Relaxed surfaces of ZrC (Fm-3m)

Miller indices refer to the conventional cell with roughly a = 4.7 Å. A slab's termination, or an adsorbate's site, needn't be the most stable one. Unless it was free, the lattice is the bulk crystal's, which may come from another functional.

A (100) slab with H added as an adsorbate (C16HZr16), relaxed in r2SCAN with the first 16 atoms held:
33
Lattice="6.663 0 0 0 6.663 0 0 0 22.0672" pbc="T T F"
Zr 0 0 6.338
Zr 3.332 0 6.338
C 1.666 1.666 6.279
C 4.997 1.666 6.279
Zr 0 3.332 6.338
Zr 3.332 3.332 6.338
C 1.666 4.997 6.279
C 4.997 4.997 6.279
C 0 0 8.594
C 3.332 0 8.594
Zr 1.666 1.666 8.621
Zr 4.997 1.666 8.621
C 0 3.332 8.594
C 3.332 3.332 8.594
Zr 1.666 4.997 8.621
Zr 4.997 4.997 8.621
Zr 0 0.001 10.945
Zr 0 3.331 10.938
Zr 3.332 3.331 10.918
Zr 3.332 6.662 10.938
C 1.664 1.662 10.987
C 4.999 1.662 10.987
C 1.662 4.999 10.989
C 5.001 4.999 10.989
Zr 1.693 1.691 13.209
Zr 4.97 1.691 13.209
Zr 1.693 4.968 13.211
Zr 4.97 4.968 13.211
C 0 3.327 13.297
C 3.332 3.327 13.288
C 0 6.657 13.341
C 3.332 6.659 13.297
H 0 0.081 14.461

A (100) slab with OH added as an adsorbate (C16HOZr16), relaxed in r2SCAN with the first 16 atoms held:
34
Lattice="6.663 0 0 0 6.663 0 0 0 22.0672" pbc="T T F"
Zr 0 0 6.338
Zr 3.332 0 6.338
C 1.666 1.666 6.279
C 4.997 1.666 6.279
Zr 0 3.332 6.338
Zr 3.332 3.332 6.338
C 1.666 4.997 6.279
C 4.997 4.997 6.279
C 0 0 8.594
C 3.332 0 8.594
Zr 1.666 1.666 8.621
Zr 4.997 1.666 8.621
C 0 3.332 8.594
C 3.332 3.332 8.594
Zr 1.666 4.997 8.621
Zr 4.997 4.997 8.621
C 1.664 1.667 10.908
Zr 0.016 0.016 10.969
Zr 3.316 0.015 10.969
C 4.997 1.666 10.988
Zr 0.017 3.314 10.97
Zr 3.316 3.315 10.969
C 1.666 4.997 10.988
C 4.997 4.998 10.954
Zr 4.998 1.666 13.248
Zr 1.666 4.997 13.248
Zr 4.997 4.997 13.228
C 3.353 3.355 13.266
C 6.64 3.355 13.268
C 3.349 6.646 13.267
C 6.64 6.642 13.267
Zr 1.667 1.665 13.553
O 1.647 1.685 15.517
H 1.382 1.941 16.396

A (100) slab with OH added as an adsorbate (C16HOZr16), relaxed in r2SCAN with the first 16 atoms held:
34
Lattice="6.663 0 0 0 6.663 0 0 0 22.0672" pbc="T T F"
Zr 0 0 6.338
Zr 3.332 0 6.338
C 1.666 1.666 6.279
C 4.997 1.666 6.279
Zr 0 3.332 6.338
Zr 3.332 3.332 6.338
C 1.666 4.997 6.279
C 4.997 4.997 6.279
C 0 0 8.594
C 3.332 0 8.594
Zr 1.666 1.666 8.621
Zr 4.997 1.666 8.621
C 0 3.332 8.594
C 3.332 3.332 8.594
Zr 1.666 4.997 8.621
Zr 4.997 4.997 8.621
Zr 3.307 0 10.948
Zr 0.022 0 10.954
C 1.665 1.663 10.979
C 4.997 1.686 10.953
Zr 0.015 3.332 10.971
Zr 3.318 3.332 10.968
C 1.665 5 10.979
C 4.997 4.977 10.953
C 3.452 0 13.165
C 6.521 0 13.175
Zr 4.993 1.655 13.205
Zr 4.993 5.008 13.205
C 0.043 3.332 13.305
C 3.292 3.332 13.3
Zr 1.674 1.621 13.378
Zr 1.674 5.042 13.378
O 1.654 0 15.004
H 0.764 0 15.38
